Relaxed surfaces of Ag2SnBeTe4 (I-4)

Miller indices refer to the conventional cell with roughly a = 6.4 Å, c = 11.7 Å. A slab's termination, or an adsorbate's site, needn't be the most stable one. Unless it was free, the lattice is the bulk crystal's, which may come from another functional.

A (116) slab (12 Ag, 6 Be, 6 Sn and 24 Te atoms), relaxed in r2SCAN+rVV10 with the first 16 atoms held:
48
Lattice="8.9242 0 0 0 14.6629 0 0 0 24.0948" pbc="T T F"
Sn 0 2.442 10.842
Ag 4.462 2.442 10.842
Be 2.231 9.773 10.842
Ag 6.693 9.773 10.842
Te 6.703 12.54 11.087
Te 2.221 12.184 11.246
Te 4.657 5.139 11.432
Te 8.729 5.157 11.424
Ag 2.231 5.7 12.663
Be 6.693 5.7 12.663
Ag 0 13.031 12.663
Sn 4.462 13.031 12.663
Te 2.241 8.467 12.908
Te 6.684 8.111 13.067
Te 4.267 1.083 13.245
Te 0.195 1.065 13.253
Te 6.607 6.312 7.114
Te 4.971 13.688 7.274
Te 2.264 5.733 7.528
Sn 7.693 10.614 7.693
Te 8.921 13.116 7.856
Ag 4.884 11.166 8.042
Ag 6.945 3.898 8.129
Be 2.349 3.699 8.45
Ag 2.717 13.126 8.689
Be 6.805 13.794 8.846
Ag 8.71 6.364 8.939
Sn 4.583 6.465 8.968
Te 2.23 1.627 9.292
Te 6.715 1.579 9.411
Te 0.232 9.093 9.587
Te 4.249 9.147 9.661
Be 2.146 1.601 14.533
Ag 6.671 1.694 14.521
Sn 0.042 8.876 14.478
Ag 4.441 8.838 14.555
Te 6.579 4.495 14.768
Te 2.372 3.999 14.858
Te 0.201 11.59 15.098
Te 4.981 11.721 15.139
Ag 0.093 5.3 15.579
Be 7.144 12.751 15.595
Ag 2.617 12.904 15.796
Te 7.579 0.127 16.69
Te 1.485 0.498 16.683
Sn 4.418 4.701 16.733
Te 0.838 7.569 16.889
Te 3.611 7.58 16.89

A (121) slab (8 Ag, 4 Be, 4 Sn and 16 Te atoms), relaxed in r2SCAN+rVV10 with the first 13 atoms held:
32
Lattice="7.4644 0 0 0.5377 11.6219 0 0 0 25.0076" pbc="T T F"
Te 5.321 7.558 10.807
Sn 2.667 6.729 10.941
Te 3.6 0.312 11.182
Ag 1.603 10.889 11.627
Te 2.642 4.091 11.826
Ag 7.464 3.426 12.314
Te 1.237 8.35 12.693
Be 6.4 7.586 13.001
Te 7.451 0.952 13.554
Sn 4.797 0.123 13.687
Te 6.267 5.328 13.929
Ag 3.732 4.283 14.374
Te 5.309 9.107 14.573
Te 3.597 10.828 7.29
Sn 7.144 1.597 7.724
Te 2.643 1.918 8.011
Te 1.798 7.113 8.326
Be 1.87 9.567 8.374
Ag 6.973 5.888 9.325
Te 7.622 10.82 9.294
Ag 4.993 9.9 9.454
Te 6.124 3.313 9.839
Be 3.822 2.527 10.22
Ag 2.463 8.751 15.205
Te 3.249 1.697 15.344
Sn 0.911 4.757 15.643
Be 0.935 0.786 15.873
Ag 7.314 9.643 16.148
Te 3.009 6.213 16.359
Ag 5.309 2.895 16.471
Te 1.987 10.561 17.269
Te 0.313 2.703 17.362

A (314) slab (14 Ag, 7 Be, 7 Sn and 28 Te atoms), relaxed in r2SCAN+rVV10 with the first 20 atoms held:
56
Lattice="7.4644 0 0 -2.1296 19.2288 0 0 0 25.8901" pbc="T T F"
Te 6.267 2.485 10.977
Ag 0 0 11.205
Sn 2.667 9.614 11.205
Te 1.237 12.001 11.275
Ag 3.732 2.071 12.036
Be -1.065 11.685 12.036
Te 5.309 13.873 12.05
Te 2.653 4.627 12.18
Te 1.47 16.241 12.637
Sn 0 4.142 12.866
Te 6.034 6.528 12.935
Ag 2.667 13.756 12.866
Be 3.732 6.213 13.696
Te 2.642 8.4 13.71
Ag -1.065 15.827 13.696
Te 5.321 18.383 13.841
Te 6.267 10.768 14.298
Ag 0 8.284 14.526
Sn 2.667 17.898 14.526
Te 3.366 1.055 14.595
Te 5.407 2.015 7.336
Te 4.209 13.886 7.426
Te 1.235 3.966 7.955
Sn 3.052 2.071 8.627
Te 5.462 5.788 8.663
Ag 4.588 11.739 8.841
Te 0.536 15.733 8.769
Be 6.426 3.633 8.867
Ag 2.101 13.465 9.141
Te 1.64 8.095 9.166
Te 3.942 17.604 9.473
Ag 2.878 5.624 9.552
Sn 5.379 15.227 9.559
Be 1.747 17.132 10.342
Te 2.61 0.078 10.444
Ag -0.67 7.406 10.439
Te 5.391 9.969 10.6
Te 0.089 2.943 15.394
Te 2.624 12.681 15.402
Be 1.085 0.669 15.504
Ag 3.85 10.111 15.509
Ag 4.866 3.011 15.647
Te 3.793 5.456 15.997
Sn -0.042 12.378 16.24
Be 3.643 14.563 16.289
Te -1.466 14.802 16.318
Ag 1.121 5.252 16.398
Te 2.463 16.513 16.997
Te -0.109 7.485 17.213
Ag -0.315 17.115 17.192
Ag 4.455 18.128 17.654
Te 1.234 0.419 17.881
Be 1.14 9.34 18.005
Te 3.49 9.508 18.15
Sn 4.708 6.937 18.312
Te -0.092 11.263 18.692

A (233) slab (14 Ag, 7 Be, 7 Sn and 28 Te atoms), relaxed in r2SCAN+rVV10 with the first 22 atoms held:
56
Lattice="11.6344 0 0 4.444 12.7788 0 0 0 25.4048" pbc="T T F"
Ag 5.472 4.945 10.806
Te 8.628 8.899 10.837
Te 4.311 7.466 10.905
Ag 1.366 3.571 11.207
Te 12.215 6.223 11.291
Be 8.895 2.197 11.607
Te 8.025 4.474 11.794
Sn 4.789 0.822 12.008
Te 3.839 3.402 12.439
Ag 5.127 12.227 12.409
Te 11.156 1.97 12.508
Ag 12.656 10.853 12.81
Te 7.426 0.726 12.894
Be 8.55 9.479 13.21
Te 7.68 11.756 13.397
Sn 4.444 8.105 13.611
Ag 11.973 6.73 14.012
Te 15.128 10.685 14.042
Te 10.811 9.252 14.111
Ag 7.867 5.356 14.412
Te 7.081 8.009 14.497
Be 3.761 3.982 14.813
Te 9.41 5.844 7.662
Te 13.699 7.055 7.67
Te 6.41 5.087 7.991
Sn 14.346 11.799 8.203
Sn 3.592 4.877 8.283
Te 1.607 2.826 8.401
Ag 10.599 3.535 8.412
Ag 6.39 2.546 8.873
Be 2.383 0.731 9.077
Te 4.753 0.365 9.236
Te 8.965 1.548 9.278
Te 5.267 11.867 9.619
Ag 10.427 10.716 9.867
Be 13.621 7.774 9.955
Ag 6.056 9.381 10.171
Te 13.035 10.123 10.152
Sn 9.598 6.3 10.37
Te 2.876 6.222 14.93
Sn 11.441 2.379 15.261
Te 10.36 5.062 15.496
Ag 7.137 1.476 15.558
Te 5.921 3.91 15.856
Ag 7.437 12.533 16.129
Te 2.375 2.554 16.228
Be 15.11 11.348 16.437
Te 9.651 0.815 16.619
Sn 10.954 10.283 16.728
Ag 7.152 9.552 16.767
Ag 14.086 7.924 16.854
Be 10.007 6.672 17.032
Te 9.956 12.774 17.255
Te 5.487 11.408 17.728
Te 13.476 10.193 17.95
Te 9.372 8.471 18.247

A (321) slab (12 Ag, 6 Be, 6 Sn and 24 Te atoms), relaxed in r2SCAN+rVV10 with the first 18 atoms held:
48
Lattice="7.4644 0 0 1.5919 18.4336 0 0 0 24.5249" pbc="T T F"
Ag 7.991 15.503 10.398
Te 5.457 16.608 10.664
Sn 2.13 8.021 10.831
Te 6.941 8.766 11.218
Be 3.732 0.54 11.264
Te 1.431 1.337 11.472
Ag 6.927 11.492 11.697
Te 4.285 12.317 11.701
Ag 1.065 4.011 12.13
Te 5.994 5.116 12.395
Sn 4.259 14.963 12.563
Te 1.606 15.708 12.949
Be 5.862 7.481 12.995
Te 3.56 8.278 13.204
Ag 0 0 13.428
Te 4.822 0.824 13.433
Ag 3.194 10.952 13.861
Te 8.124 12.057 14.127
Te 1.059 2.799 7.356
Sn 7.117 14.018 7.609
Te 4.35 13.34 7.711
Te 6.255 5.937 7.797
Te 8.77 16.95 8.062
Be 0.633 4.802 8.556
Te 3.147 9.693 8.841
Ag 3.564 15.725 8.853
Ag 5.377 8.174 9.035
Sn 7.349 1.065 9.14
Te 4.672 1.806 9.402
Be 3.281 12.116 9.496
Ag 5.095 4.516 9.791
Te 8.39 12.77 9.809
Te 2.352 5.357 10.097
Sn 4.738 3.445 14.276
Ag 1.799 6.603 14.465
Be 7.804 14.505 14.524
Te 2.056 3.946 14.874
Te 7.011 8.062 15.022
Te 5.577 15.269 14.996
Ag 4.621 17.974 14.956
Be 0.602 2.165 15.786
Ag 4.059 13.17 15.776
Ag 6.944 5.693 16.132
Te 2.319 18.364 16.19
Te 1.372 13.628 16.446
Te 4.189 10.567 16.454
Sn 7.001 10.588 16.523
Te 6.116 3.262 16.698

A (321) slab (12 Ag, 6 Be, 6 Sn and 24 Te atoms), relaxed in r2SCAN+rVV10 with the first 18 atoms held:
48
Lattice="7.4644 0 0 1.5919 18.4336 0 0 0 24.5249" pbc="T T F"
Ag 7.991 15.503 10.398
Te 5.457 16.608 10.664
Sn 2.13 8.021 10.831
Te 6.941 8.766 11.218
Be 3.732 0.54 11.264
Te 1.431 1.337 11.472
Ag 6.927 11.492 11.697
Te 4.285 12.317 11.701
Ag 1.065 4.011 12.13
Te 5.994 5.116 12.395
Sn 4.259 14.963 12.563
Te 1.606 15.708 12.949
Be 5.862 7.481 12.995
Te 3.56 8.278 13.204
Ag 0 0 13.428
Te 4.822 0.824 13.433
Ag 3.194 10.952 13.861
Te 8.124 12.057 14.127
Te 1.131 2.761 7.396
Sn 7.122 14.007 7.605
Te 4.357 13.32 7.707
Te 6.233 5.921 7.759
Te 8.785 16.933 8.066
Be 0.606 4.781 8.531
Te 3.161 9.682 8.842
Ag 3.583 15.707 8.845
Ag 5.388 8.14 9.032
Sn 7.342 1.054 9.147
Te 4.671 1.8 9.396
Be 3.29 12.094 9.495
Ag 5.078 4.522 9.781
Te 8.4 12.776 9.818
Te 2.329 5.358 10.079
Sn 4.743 3.446 14.273
Ag 1.793 6.617 14.476
Be 7.803 14.5 14.522
Te 2.063 3.958 14.87
Te 6.996 8.046 15.038
Te 5.577 15.26 14.994
Ag 4.639 17.956 14.964
Be 0.622 2.178 15.776
Ag 4.059 13.165 15.784
Ag 6.921 5.686 16.16
Te 2.331 18.375 16.18
Te 1.371 13.634 16.446
Te 4.184 10.567 16.459
Sn 7 10.577 16.527
Te 6.119 3.242 16.697

A (213) slab (10 Ag, 5 Be, 5 Sn and 20 Te atoms), relaxed in r2SCAN+rVV10 with the first 15 atoms held:
40
Lattice="7.4644 0 0 2.6674 13.856 0 0 0 26.0818" pbc="T T F"
Te 6.267 2.439 10.87
Ag 0 0 11.394
Te 2.653 4.71 11.808
Ag 3.732 2.155 11.97
Te 6.034 6.688 12.329
Sn 7.464 4.311 12.546
Te 2.642 8.64 12.874
Be 3.732 6.466 13.122
Te 6.267 11.061 13.174
Ag 7.464 8.622 13.698
Te 2.653 13.332 14.112
Ag 3.732 10.777 14.274
Te 3.366 1.454 14.633
Sn 7.464 12.933 14.85
Te 7.439 3.406 15.178
Te 5.423 1.622 7.29
Te 1.292 3.563 7.727
Te 5.53 5.491 8.25
Te 1.563 7.763 8.466
Sn 3.086 1.742 8.618
Be 6.48 3.351 8.659
Ag 2.926 5.437 9.089
Te 5.365 10.018 9.424
Ag 6.6 7.534 9.759
Te 8.775 11.946 9.858
Sn 2.708 9.558 10.226
Te 5.296 13.806 10.631
Be 6.578 11.63 10.799
Ag 4.776 3.543 15.502
Te 3.662 5.974 15.508
Be 1.071 1.196 15.575
Ag 8.461 5.806 15.922
Te 7.145 8.081 16.453
Be 8.384 9.957 17.049
Te 3.259 10.05 16.953
Te 7.164 11.977 17.483
Ag 4.32 12.474 17.546
Sn 4.574 7.58 17.711
Ag 9.152 13.671 17.91
Te 1.205 1.253 17.959

A (215) slab (12 Ag, 6 Be, 6 Sn and 24 Te atoms), relaxed in r2SCAN+rVV10 with the first 20 atoms held:
48
Lattice="11.6344 0 0 -3.0777 11.2199 0 0 0 24.981" pbc="T T F"
Be -0.683 7.619 10.479
Te 4.348 3.132 10.851
Sn 1.711 4.019 10.936
Te 3.581 10.644 10.933
Ag 4.106 0.418 11.392
Te 5.895 6.802 11.696
Ag 3.423 8.037 11.848
Te 8.078 3.533 12.089
Be 5.817 4.436 12.305
Te 7.771 11.169 12.676
Sn 8.212 0.836 12.761
Te -1.553 7.461 12.758
Ag 7.529 8.455 13.218
Te 0.761 3.62 13.521
Ag 9.923 4.854 13.674
Te 2.944 0.35 13.915
Be 0.683 1.254 14.13
Te 2.637 7.986 14.502
Te 4.948 4.278 14.584
Sn 0 8.873 14.587
Te 5.5 5.63 7.338
Te 3.201 9.597 7.266
Te 8.053 1.835 7.814
Sn 4.514 0.285 8.343
Ag 3.419 7.052 8.287
Te 6.96 9.854 8.417
Ag 5.735 3.051 8.468
Be 4.748 10.82 8.689
Te 0.298 2.7 8.952
Te 9.582 6.287 9.008
Sn 6.941 7.16 9.122
Ag 9.348 3.537 9.57
Te -0.597 10.008 9.745
Ag 0.104 0.193 10.018
Te 1.584 6.731 10.272
Ag 5.011 1.644 14.978
Ag 2.399 5.259 15.132
Be 4.323 9.327 15.403
Te 7.358 0.45 15.462
Te 6.305 8.175 15.753
Ag 9.408 2.035 16.221
Te 8.854 4.704 16.251
Te 0.36 1.588 16.625
Ag 8.709 8.759 16.608
Sn 6.129 5.492 16.888
Be -0.765 5.679 16.895
Te -0.466 8.082 17.252
Te 1.078 4.247 17.372

A (102) slab (10 Ag, 5 Be, 5 Sn and 20 Te atoms), relaxed in r2SCAN+rVV10 with the first 8 atoms held:
40
Lattice="6.3104 0 0 0 17.3928 0 0 0 23.4818" pbc="T T F"
Te 4.602 6.067 11.542
Ag 0 3.887 11.746
Ag 0 8.235 11.746
Be 0 12.583 11.746
Te 4.864 14.554 11.741
Sn 0 16.931 11.746
Te 4.878 10.603 11.759
Te 4.588 1.716 11.94
Te 4.681 15.303 6.897
Te 4.419 10.645 7.146
Te 4.84 1.515 7.259
Te 4.464 6.124 7.557
Ag 5.789 8.497 8.043
Ag 5.616 12.98 7.996
Be 5.917 16.905 7.987
Sn 5.805 3.849 8.332
Ag 3.502 14.721 9.302
Te 1.509 16.857 9.413
Ag 3.209 1.661 9.525
Sn 3.123 10.564 9.533
Be 3.137 6.236 9.584
Te 1.69 8.157 9.573
Te 1.851 4.097 9.67
Te 1.439 12.764 9.751
Te 1.433 12.574 13.746
Te 1.673 3.556 13.935
Sn 3.096 5.925 13.905
Be 3.232 1.592 14.047
Te 1.576 8.288 14.019
Te 1.68 17.031 13.98
Ag 3.358 10.541 14.103
Ag 3.376 14.799 14.053
Be 5.968 8.043 15.349
Sn 5.583 12.334 15.437
Ag 5.739 3.548 15.472
Ag 5.67 16.718 15.458
Te 4.813 6.104 16.077
Te 4.195 1.481 16.189
Te 4.831 9.866 16.397
Te 4.5 14.499 16.573

A (231) slab (12 Ag, 6 Be, 6 Sn and 24 Te atoms), relaxed in r2SCAN+rVV10 with the first 19 atoms held:
48
Lattice="7.4644 0 0 -1.5919 18.4336 0 0 0 24.366" pbc="T T F"
Ag 3.732 0.54 10.239
Sn 5.335 8.021 10.672
Te 0.524 8.861 10.664
Te 1.774 16.304 10.915
Be -0.527 15.503 11.105
Te 5.309 5.281 11.155
Ag 2.667 4.551 11.538
Te -0.66 13.132 11.686
Ag 4.27 12.032 11.971
Sn 0 1.08 12.404
Te 2.653 1.919 12.395
Te 3.904 9.363 12.647
Be 1.603 8.562 12.837
Te 5.847 16.773 12.886
Ag 3.205 16.043 13.27
Te 1.47 6.191 13.418
Ag 6.4 5.091 13.702
Sn 0.538 12.572 14.135
Te 3.191 13.412 14.127
Te 5.3 4.205 7.3
Te 2.903 0.345 7.45
Te 6.245 12.807 7.656
Te 4.52 8.891 8.146
Sn 3.165 2.881 8.301
Sn 2.697 15.013 8.506
Be 4.566 11.335 8.552
Ag -0.948 18.068 8.742
Ag 2.268 7.5 9.004
Te 5.638 15.354 8.952
Te 1.321 4.824 9.085
Be 6.49 3.958 9.359
Ag 0.152 11.424 9.631
Te 2.799 12.365 9.646
Te 6.409 1.506 9.879
Te 5.865 2.37 14.223
Te 0.351 9.785 14.532
Be 3.554 1.274 14.605
Ag 0.138 16.196 14.928
Sn 3.54 5.318 15.073
Ag 5.011 9.345 15.244
Ag 0.505 3.26 15.526
Te 2.333 17.606 15.493
Be 4.605 12.621 15.914
Te 5.63 6.677 15.976
Ag 2.353 10.121 16.2
Te -0.78 13.875 16.151
Te 2.972 2.949 16.378
Te 4.495 10.905 17.462
